Relaxed structures from a DFT study of Ru(EtCp)2 adsorbed on Ru(0001), with a full layer of H in fcc hollows

They can include metastable forms and reference structures, such as a clean host or a free molecule. Learned potentials proposed many of the starting structures, and made any amorphous part.

A slab (C14H34Ru65), relaxed in r2SCAN+rVV10 with the first 32 atoms held:
113
Lattice="10.788 0 0 -5.394 9.3427 0 0 0 31" pbc="T T F"
Ru 0 1.557 5
Ru 2.697 1.557 5
Ru 5.394 1.557 5
Ru 8.091 1.557 5
Ru -1.349 3.893 5
Ru 1.349 3.893 5
Ru 4.045 3.893 5
Ru 6.743 3.893 5
Ru -2.697 6.229 5
Ru 0 6.229 5
Ru 2.697 6.229 5
Ru 5.394 6.229 5
Ru -4.045 8.564 5
Ru -1.349 8.564 5
Ru 1.349 8.564 5
Ru 4.045 8.564 5
Ru 1.349 0.779 7.126
Ru 4.045 0.779 7.126
Ru 6.743 0.779 7.126
Ru 9.44 0.779 7.126
Ru 0 3.114 7.126
Ru 2.697 3.114 7.126
Ru 5.394 3.114 7.126
Ru 8.091 3.114 7.126
Ru -1.349 5.45 7.126
Ru 1.349 5.45 7.126
Ru 4.045 5.45 7.126
Ru 6.743 5.45 7.126
Ru -2.697 7.786 7.126
Ru 0 7.786 7.126
Ru 2.697 7.786 7.126
Ru 5.394 7.786 7.126
Ru 0.005 1.555 9.232
Ru 2.702 1.554 9.233
Ru 5.399 1.555 9.231
Ru 8.096 1.554 9.232
Ru -1.343 3.891 9.232
Ru 1.354 3.89 9.232
Ru 4.05 3.891 9.232
Ru 6.747 3.891 9.23
Ru -2.692 6.226 9.232
Ru 0.005 6.226 9.231
Ru 2.702 6.226 9.232
Ru 5.399 6.226 9.232
Ru -4.041 8.561 9.233
Ru -1.343 8.561 9.232
Ru 1.353 8.561 9.232
Ru 4.051 8.562 9.234
Ru 1.355 0.776 11.337
Ru 4.054 0.773 11.336
Ru 6.75 0.773 11.337
Ru 9.448 0.774 11.337
Ru 0.009 3.11 11.339
Ru 2.704 3.109 11.334
Ru 5.402 3.11 11.334
Ru 8.1 3.11 11.334
Ru -1.34 5.446 11.338
Ru 1.355 5.446 11.338
Ru 4.054 5.447 11.339
Ru 6.749 5.447 11.337
Ru -2.689 7.779 11.337
Ru 0.008 7.78 11.338
Ru 2.705 7.781 11.339
Ru 5.402 7.781 11.339
H -1.339 2.338 12.368
H 1.355 2.328 12.375
H 4.065 2.325 12.36
H 6.755 2.325 12.36
H -2.684 4.669 12.369
H 0.011 4.664 12.377
H 2.707 4.673 12.368
H 5.399 4.668 12.373
H -4.036 6.999 12.376
H -1.337 7.003 12.377
H 1.359 7.002 12.376
H 4.056 7.002 12.378
H -5.383 9.333 12.374
H -2.686 9.337 12.36
H 0.012 9.333 12.371
H 2.705 9.335 12.369
H 3.112 3.188 14.204
H 6.773 3.72 14.186
H 3.974 0.587 14.446
H 6.795 0.984 14.515
H 1.458 0.445 14.649
H 9.224 1.649 14.691
H -3.172 8.202 14.81
H 3.615 9.255 14.937
C 3.147 3.102 15.281
C 6.769 3.662 15.263
C -3.272 9.186 15.276
C 3.487 0.519 15.426
C 8.786 0.898 15.353
C 7.277 1.11 15.492
H 6.412 5.787 15.874
C 3.366 1.889 16.009
C 6.952 2.466 16.029
H 2.805 5.209 15.957
H 6.853 0.344 16.149
H -1.256 9.248 16.055
C 2.984 4.174 16.209
C 6.578 4.758 16.157
H -3.754 9.061 16.248
H 9.283 0.981 16.323
Ru 4.974 3.306 16.46
C 3.333 2.226 17.401
C 6.876 2.84 17.41
C 3.1 3.631 17.525
C 6.646 4.249 17.49
H 3.464 1.53 18.216
H 6.978 2.165 18.247
H 3.024 4.183 18.449
H 6.54 4.826 18.396

A slab (C14H34Ru65), relaxed in r2SCAN+rVV10 with the first 32 atoms held:
113
Lattice="10.788 0 0 -5.394 9.3427 0 0 0 31" pbc="T T F"
Ru 0 1.557 5
Ru 2.697 1.557 5
Ru 5.394 1.557 5
Ru 8.091 1.557 5
Ru -1.349 3.893 5
Ru 1.349 3.893 5
Ru 4.045 3.893 5
Ru 6.743 3.893 5
Ru -2.697 6.229 5
Ru 0 6.229 5
Ru 2.697 6.229 5
Ru 5.394 6.229 5
Ru -4.045 8.564 5
Ru -1.349 8.564 5
Ru 1.349 8.564 5
Ru 4.045 8.564 5
Ru 1.349 0.779 7.126
Ru 4.045 0.779 7.126
Ru 6.743 0.779 7.126
Ru 9.44 0.779 7.126
Ru 0 3.114 7.126
Ru 2.697 3.114 7.126
Ru 5.394 3.114 7.126
Ru 8.091 3.114 7.126
Ru -1.349 5.45 7.126
Ru 1.349 5.45 7.126
Ru 4.045 5.45 7.126
Ru 6.743 5.45 7.126
Ru -2.697 7.786 7.126
Ru 0 7.786 7.126
Ru 2.697 7.786 7.126
Ru 5.394 7.786 7.126
Ru 0.005 1.555 9.231
Ru 2.701 1.555 9.23
Ru 5.399 1.555 9.232
Ru 8.096 1.555 9.233
Ru -1.344 3.89 9.233
Ru 1.353 3.89 9.232
Ru 4.051 3.89 9.233
Ru 6.748 3.89 9.233
Ru -2.692 6.226 9.232
Ru 0.005 6.226 9.23
Ru 2.703 6.226 9.232
Ru 5.399 6.226 9.232
Ru -4.041 8.562 9.234
Ru -1.344 8.562 9.231
Ru 1.354 8.562 9.232
Ru 4.051 8.561 9.232
Ru 1.356 0.776 11.339
Ru 4.051 0.776 11.333
Ru 6.751 0.777 11.334
Ru 9.448 0.775 11.338
Ru 0.01 3.109 11.338
Ru 2.704 3.108 11.336
Ru 5.404 3.11 11.339
Ru 8.097 3.109 11.339
Ru -1.34 5.446 11.338
Ru 1.355 5.447 11.332
Ru 4.055 5.447 11.338
Ru 6.75 5.446 11.339
Ru -2.689 7.781 11.339
Ru 0.007 7.779 11.335
Ru 2.707 7.78 11.337
Ru 5.401 7.78 11.34
H -1.34 2.326 12.37
H 1.361 2.332 12.379
H 4.056 2.335 12.365
H 6.751 2.331 12.379
H -2.685 4.666 12.374
H 0.011 4.662 12.367
H 2.716 4.659 12.361
H 5.404 4.665 12.376
H -4.032 7.003 12.377
H -1.336 7.004 12.372
H 1.354 7.014 12.368
H 4.052 6.998 12.381
H -5.383 9.339 12.376
H -2.689 9.336 12.37
H -0.003 9.336 12.355
H 2.717 9.336 12.367
H 1.703 5.567 14.186
H 1.231 9.219 14.177
H -1.023 5.679 14.522
H -1.388 8.442 14.572
H 3.976 1.623 14.691
H -0.451 3.228 14.692
H 8.608 3.507 14.93
H 2.371 0.938 14.96
C 1.651 5.577 15.265
C 1.198 9.207 15.255
C 3.381 1.008 15.371
C -1.189 3.691 15.352
C -0.918 5.191 15.497
C -1.386 8.964 15.535
H 8.742 0.131 15.819
H 3.794 5.826 15.867
C 0.45 5.455 16.035
C 0.015 9.047 16.047
C 2.322 9.34 16.126
H -1.667 5.644 16.154
C 2.759 5.715 16.155
H -1.99 8.36 16.218
H 3.326 1.531 16.328
H -1.132 3.19 16.321
Ru 1.386 7.39 16.453
C 0.832 5.517 17.414
C 0.424 9.088 17.419
C 2.251 5.677 17.489
C 1.842 9.266 17.469
H 0.156 5.451 18.254
H -0.234 8.997 18.271
H 2.834 5.756 18.394
H 2.443 9.332 18.363

A slab (C14H34Ru65), relaxed in r2SCAN+rVV10 with the first 32 atoms held:
113
Lattice="10.788 0 0 -5.394 9.3427 0 0 0 31" pbc="T T F"
Ru 0 1.557 5
Ru 2.697 1.557 5
Ru 5.394 1.557 5
Ru 8.091 1.557 5
Ru -1.349 3.893 5
Ru 1.349 3.893 5
Ru 4.045 3.893 5
Ru 6.743 3.893 5
Ru -2.697 6.229 5
Ru 0 6.229 5
Ru 2.697 6.229 5
Ru 5.394 6.229 5
Ru -4.045 8.564 5
Ru -1.349 8.564 5
Ru 1.349 8.564 5
Ru 4.045 8.564 5
Ru 1.349 0.779 7.126
Ru 4.045 0.779 7.126
Ru 6.743 0.779 7.126
Ru 9.44 0.779 7.126
Ru 0 3.114 7.126
Ru 2.697 3.114 7.126
Ru 5.394 3.114 7.126
Ru 8.091 3.114 7.126
Ru -1.349 5.45 7.126
Ru 1.349 5.45 7.126
Ru 4.045 5.45 7.126
Ru 6.743 5.45 7.126
Ru -2.697 7.786 7.126
Ru 0 7.786 7.126
Ru 2.697 7.786 7.126
Ru 5.394 7.786 7.126
Ru 0.006 1.555 9.232
Ru 2.702 1.555 9.231
Ru 5.399 1.555 9.232
Ru 8.096 1.555 9.232
Ru -1.343 3.89 9.233
Ru 1.354 3.89 9.231
Ru 4.051 3.891 9.233
Ru 6.747 3.89 9.233
Ru -2.692 6.226 9.234
Ru 0.004 6.226 9.232
Ru 2.703 6.226 9.232
Ru 5.399 6.225 9.231
Ru -4.04 8.562 9.233
Ru -1.345 8.562 9.231
Ru 1.354 8.562 9.232
Ru 4.051 8.562 9.23
Ru 1.359 0.776 11.337
Ru 4.051 0.776 11.338
Ru 6.751 0.776 11.338
Ru 9.446 0.774 11.332
Ru 0.01 3.112 11.339
Ru 2.703 3.109 11.338
Ru 5.402 3.111 11.34
Ru 8.098 3.111 11.337
Ru -1.34 5.446 11.339
Ru 1.354 5.444 11.333
Ru 4.056 5.449 11.338
Ru 6.749 5.446 11.339
Ru -2.687 7.782 11.339
Ru 0.005 7.783 11.334
Ru 2.708 7.784 11.336
Ru 5.4 7.78 11.335
H 1.353 7.01 12.345
H 5.404 0 12.368
H -1.334 2.335 12.367
H 1.357 2.33 12.379
H 4.056 2.331 12.376
H 6.749 2.328 12.373
H -2.688 4.668 12.375
H 0.009 4.665 12.377
H 2.711 4.665 12.363
H 5.404 4.665 12.379
H -4.033 7.002 12.372
H -1.338 7.001 12.377
H 4.053 7.001 12.379
H -5.375 9.333 12.358
H -2.687 9.337 12.377
H 2.694 9.334 12.368
H 9.359 0.618 14.161
H 2.075 5.994 14.216
H 0.607 8.243 14.439
H 5.419 7.718 14.508
H 8.143 2.588 14.613
H 3.316 4.057 14.775
C 9.616 0.173 15.11
C 1.792 6.474 15.14
H 6.854 1.583 15.276
C 1.017 7.669 15.258
C 4.99 8.325 15.293
H 4.567 5.104 15.448
C 7.571 2.373 15.519
C 3.851 4.314 15.692
H 7.017 3.277 15.775
H 4.406 3.427 16.003
Ru 2.993 8.017 16.13
C 9.237 0.68 16.392
C 2.141 6.021 16.45
C 0.877 7.963 16.647
C 8.485 1.946 16.661
C 5.096 8.086 16.696
C 2.893 4.771 16.787
H -1.577 2.746 16.858
H 2.167 3.972 16.986
H 0.341 8.8 17.068
H 5.618 7.264 17.163
C 1.572 6.951 17.379
C 4.386 9.128 17.371
H 7.909 1.825 17.583
H 3.437 4.928 17.723
H 4.276 9.231 18.441
H 1.657 6.891 18.454

A slab (C14H34Ru65), relaxed in r2SCAN+rVV10 with the first 32 atoms held:
113
Lattice="10.788 0 0 -5.394 9.3427 0 0 0 31" pbc="T T F"
Ru 0 1.557 5
Ru 2.697 1.557 5
Ru 5.394 1.557 5
Ru 8.091 1.557 5
Ru -1.349 3.893 5
Ru 1.349 3.893 5
Ru 4.045 3.893 5
Ru 6.743 3.893 5
Ru -2.697 6.229 5
Ru 0 6.229 5
Ru 2.697 6.229 5
Ru 5.394 6.229 5
Ru -4.045 8.564 5
Ru -1.349 8.564 5
Ru 1.349 8.564 5
Ru 4.045 8.564 5
Ru 1.349 0.779 7.126
Ru 4.045 0.779 7.126
Ru 6.743 0.779 7.126
Ru 9.44 0.779 7.126
Ru 0 3.114 7.126
Ru 2.697 3.114 7.126
Ru 5.394 3.114 7.126
Ru 8.091 3.114 7.126
Ru -1.349 5.45 7.126
Ru 1.349 5.45 7.126
Ru 4.045 5.45 7.126
Ru 6.743 5.45 7.126
Ru -2.697 7.786 7.126
Ru 0 7.786 7.126
Ru 2.697 7.786 7.126
Ru 5.394 7.786 7.126
Ru 0.004 1.554 9.232
Ru 2.703 1.555 9.233
Ru 5.399 1.555 9.232
Ru 8.096 1.555 9.232
Ru -1.344 3.89 9.231
Ru 1.353 3.89 9.233
Ru 4.051 3.89 9.232
Ru 6.747 3.89 9.233
Ru -2.693 6.225 9.231
Ru 0.005 6.226 9.232
Ru 2.702 6.226 9.234
Ru 5.399 6.226 9.232
Ru -4.041 8.561 9.232
Ru -1.343 8.561 9.232
Ru 1.354 8.562 9.233
Ru 4.05 8.561 9.232
Ru 1.356 0.775 11.331
Ru 4.054 0.774 11.338
Ru 6.75 0.774 11.339
Ru 9.446 0.775 11.339
Ru 0.007 3.111 11.338
Ru 2.704 3.111 11.337
Ru 5.403 3.11 11.338
Ru 8.099 3.11 11.338
Ru -1.341 5.443 11.335
Ru 1.357 5.445 11.338
Ru 4.053 5.445 11.34
Ru 6.749 5.446 11.337
Ru -2.69 7.782 11.334
Ru 0.009 7.782 11.335
Ru 2.704 7.781 11.339
Ru 5.401 7.78 11.338
H -1.336 2.327 12.377
H 1.36 2.341 12.367
H 4.054 2.326 12.369
H 6.753 2.33 12.377
H -2.686 4.663 12.371
H 0.008 4.665 12.373
H 2.709 4.666 12.377
H 5.403 4.664 12.376
H -4.04 7.009 12.369
H -1.336 7.002 12.358
H 1.361 7.001 12.373
H 4.056 7 12.377
H -2.676 9.329 12.362
H 0.013 9.337 12.374
H 2.708 9.338 12.377
H 5.391 9.331 12.364
H 1.365 0.627 14.081
H -2.535 6.388 14.208
H 4.055 0.679 14.557
H -0.139 6.11 14.588
H 5.64 6.015 14.736
H 3.301 3.068 14.788
H -0.427 7.827 14.871
H 5.032 2.902 15.103
C 1.355 0.571 15.159
C -2.976 6.33 15.19
C -0.039 6.912 15.324
C 3.871 1.114 15.546
C 4.038 2.634 15.469
C 6.425 6.133 15.469
H 1.027 7.051 15.514
H 9.989 0.179 15.619
C 0.208 0.336 15.973
C 2.501 0.729 16.002
H 4.62 0.689 16.222
Ru -3.752 8.064 16.294
C -2.267 6.441 16.427
H 3.899 3.093 16.45
C -0.785 6.571 16.607
C 6.265 6.117 16.887
H -0.403 5.622 17.003
C 0.637 0.343 17.336
C 2.047 0.586 17.352
H 5.336 5.986 17.42
H -0.583 7.323 17.376
C -3.235 6.314 17.475
H 0.009 0.192 18.201
H 2.67 0.651 18.232
H -3.019 6.35 18.533

A slab (C14H34Ru65), relaxed in rev-vdW-DF2 with the first 32 atoms held:
113
Lattice="10.8452 0 0 -5.4226 9.3922 0 0 0 31.1643" pbc="T T F"
Ru 0 1.565 5.027
Ru 2.711 1.565 5.027
Ru 5.423 1.565 5.027
Ru 8.134 1.565 5.027
Ru -1.356 3.914 5.027
Ru 1.356 3.914 5.027
Ru 4.066 3.914 5.027
Ru 6.779 3.914 5.027
Ru -2.711 6.262 5.027
Ru 0 6.262 5.027
Ru 2.711 6.262 5.027
Ru 5.423 6.262 5.027
Ru -4.066 8.609 5.027
Ru -1.356 8.609 5.027
Ru 1.356 8.609 5.027
Ru 4.066 8.609 5.027
Ru 1.356 0.783 7.164
Ru 4.066 0.783 7.164
Ru 6.779 0.783 7.164
Ru 9.49 0.783 7.164
Ru 0 3.131 7.164
Ru 2.711 3.131 7.164
Ru 5.423 3.131 7.164
Ru 8.134 3.131 7.164
Ru -1.356 5.479 7.164
Ru 1.356 5.479 7.164
Ru 4.066 5.479 7.164
Ru 6.779 5.479 7.164
Ru -2.711 7.827 7.164
Ru 0 7.827 7.164
Ru 2.711 7.827 7.164
Ru 5.423 7.827 7.164
Ru 0.005 1.563 9.281
Ru 2.716 1.562 9.281
Ru 5.428 1.563 9.279
Ru 8.139 1.563 9.281
Ru -1.351 3.911 9.28
Ru 1.36 3.911 9.28
Ru 4.072 3.911 9.28
Ru 6.783 3.911 9.279
Ru -2.706 6.259 9.281
Ru 0.005 6.259 9.281
Ru 2.716 6.259 9.281
Ru 5.427 6.259 9.28
Ru -4.062 8.607 9.281
Ru -1.351 8.606 9.281
Ru 1.36 8.607 9.281
Ru 4.072 8.607 9.282
Ru 1.361 0.78 11.395
Ru 4.074 0.778 11.396
Ru 6.785 0.778 11.396
Ru 9.497 0.779 11.396
Ru 0.006 3.127 11.397
Ru 2.717 3.126 11.392
Ru 5.429 3.127 11.392
Ru 8.142 3.127 11.394
Ru -1.349 5.475 11.397
Ru 1.361 5.475 11.397
Ru 4.074 5.476 11.396
Ru 6.784 5.476 11.396
Ru -2.704 7.822 11.396
Ru 0.006 7.823 11.398
Ru 2.718 7.823 11.398
Ru 5.429 7.823 11.398
H -1.347 2.347 12.44
H 1.361 2.341 12.44
H 4.084 2.339 12.434
H 6.79 2.341 12.433
H -2.701 4.691 12.44
H 0.011 4.69 12.445
H 2.72 4.698 12.436
H 5.424 4.694 12.437
H -4.058 7.038 12.445
H -1.347 7.04 12.445
H 1.365 7.039 12.445
H 4.076 7.039 12.446
H -5.414 9.385 12.442
H -2.701 9.388 12.434
H 0.008 9.386 12.443
H 2.718 9.387 12.44
H 2.964 3.215 14.272
H 6.604 3.853 14.317
H 3.826 0.618 14.665
H 6.625 1.108 14.664
H 1.292 0.496 14.781
H 9.06 1.793 14.866
H 8.846 0.044 15.12
H -3.377 8.299 15.058
C 2.97 3.181 15.36
C 6.582 3.8 15.403
C 8.614 1.038 15.532
C -3.489 9.314 15.47
C 3.301 0.6 15.636
C 7.096 1.244 15.653
H 2.599 5.328 15.925
H 6.218 5.941 15.998
C 3.17 2 16.154
C 6.756 2.605 16.181
C 2.777 4.3 16.233
H 3.931 0.008 16.322
H 6.666 0.472 16.314
C 6.379 4.905 16.291
H -4.014 9.242 16.435
H 9.104 1.127 16.514
Ru 4.766 3.448 16.581
C 3.098 2.406 17.531
C 6.661 2.989 17.564
C 2.856 3.819 17.581
C 6.429 4.403 17.633
H 3.205 1.745 18.389
H 6.757 2.315 18.413
H 2.751 4.419 18.482
H 6.316 4.99 18.541

A slab (C14H34Ru65), relaxed in vdW-DF2 with the first 32 atoms held:
113
Lattice="11.1785 0 0 -5.5893 9.6809 0 0 0 32.1222" pbc="T T F"
Ru 0 1.613 5.181
Ru 2.795 1.613 5.181
Ru 5.589 1.613 5.181
Ru 8.384 1.613 5.181
Ru -1.398 4.034 5.181
Ru 1.398 4.034 5.181
Ru 4.191 4.034 5.181
Ru 6.987 4.034 5.181
Ru -2.795 6.455 5.181
Ru 0 6.455 5.181
Ru 2.795 6.455 5.181
Ru 5.589 6.455 5.181
Ru -4.191 8.874 5.181
Ru -1.398 8.874 5.181
Ru 1.398 8.874 5.181
Ru 4.191 8.874 5.181
Ru 1.398 0.807 7.384
Ru 4.191 0.807 7.384
Ru 6.987 0.807 7.384
Ru 9.782 0.807 7.384
Ru 0 3.227 7.384
Ru 2.795 3.227 7.384
Ru 5.589 3.227 7.384
Ru 8.384 3.227 7.384
Ru -1.398 5.647 7.384
Ru 1.398 5.647 7.384
Ru 4.191 5.647 7.384
Ru 6.987 5.647 7.384
Ru -2.795 8.068 7.384
Ru 0 8.068 7.384
Ru 2.795 8.068 7.384
Ru 5.589 8.068 7.384
Ru 0.005 1.611 9.566
Ru 2.8 1.61 9.565
Ru 5.595 1.61 9.564
Ru 8.389 1.61 9.566
Ru -1.391 4.031 9.565
Ru 1.402 4.032 9.565
Ru 4.197 4.032 9.564
Ru 6.992 4.031 9.564
Ru -2.789 6.451 9.566
Ru 0.005 6.451 9.566
Ru 2.8 6.452 9.566
Ru 5.595 6.451 9.566
Ru -4.187 8.87 9.566
Ru -1.392 8.87 9.566
Ru 1.403 8.87 9.566
Ru 4.197 8.871 9.568
Ru 1.402 0.803 11.745
Ru 4.199 0.802 11.746
Ru 6.992 0.802 11.746
Ru 9.788 0.803 11.746
Ru 0.005 3.224 11.748
Ru 2.8 3.223 11.739
Ru 5.594 3.223 11.74
Ru 8.392 3.223 11.743
Ru -1.391 5.643 11.749
Ru 1.403 5.644 11.749
Ru 4.198 5.645 11.748
Ru 6.992 5.645 11.746
Ru -2.788 8.062 11.748
Ru 0.006 8.064 11.749
Ru 2.801 8.064 11.749
Ru 5.596 8.063 11.749
H -1.392 2.42 12.771
H 1.401 2.415 12.767
H 4.202 2.413 12.762
H 6.994 2.416 12.758
H -2.789 4.836 12.769
H 0.007 4.835 12.774
H 2.801 4.841 12.766
H 5.592 4.838 12.765
H -4.185 7.256 12.776
H -1.391 7.258 12.774
H 1.403 7.257 12.774
H 4.198 7.257 12.775
H -5.583 9.675 12.771
H -2.786 9.678 12.764
H 0.005 9.678 12.774
H 2.798 9.677 12.769
H 2.984 3.274 14.718
H 6.772 3.995 14.748
H 6.816 1.24 15.061
H 1.33 0.55 15.208
H 3.865 0.663 15.165
H 9.266 1.868 15.306
H 9.007 0.133 15.533
H -3.527 8.654 15.539
C 2.995 3.259 15.796
C 6.757 3.932 15.823
C -3.648 9.672 15.922
C 8.797 1.121 15.952
C 3.323 0.671 16.116
C 7.267 1.36 16.052
H 2.614 5.406 16.326
H 6.415 6.064 16.439
C 3.194 2.091 16.612
C 6.935 2.729 16.594
H 6.822 0.592 16.696
C 2.798 4.394 16.651
C 6.566 5.034 16.723
H 3.92 0.086 16.825
H 9.267 1.186 16.937
H -4.194 9.623 16.868
Ru 4.87 3.566 17.018
C 3.122 2.522 17.984
C 6.852 3.104 17.982
C 2.878 3.938 18.009
C 6.626 4.521 18.063
H 3.22 1.881 18.848
H 6.959 2.431 18.82
H 2.763 4.546 18.892
H 6.53 5.097 18.969
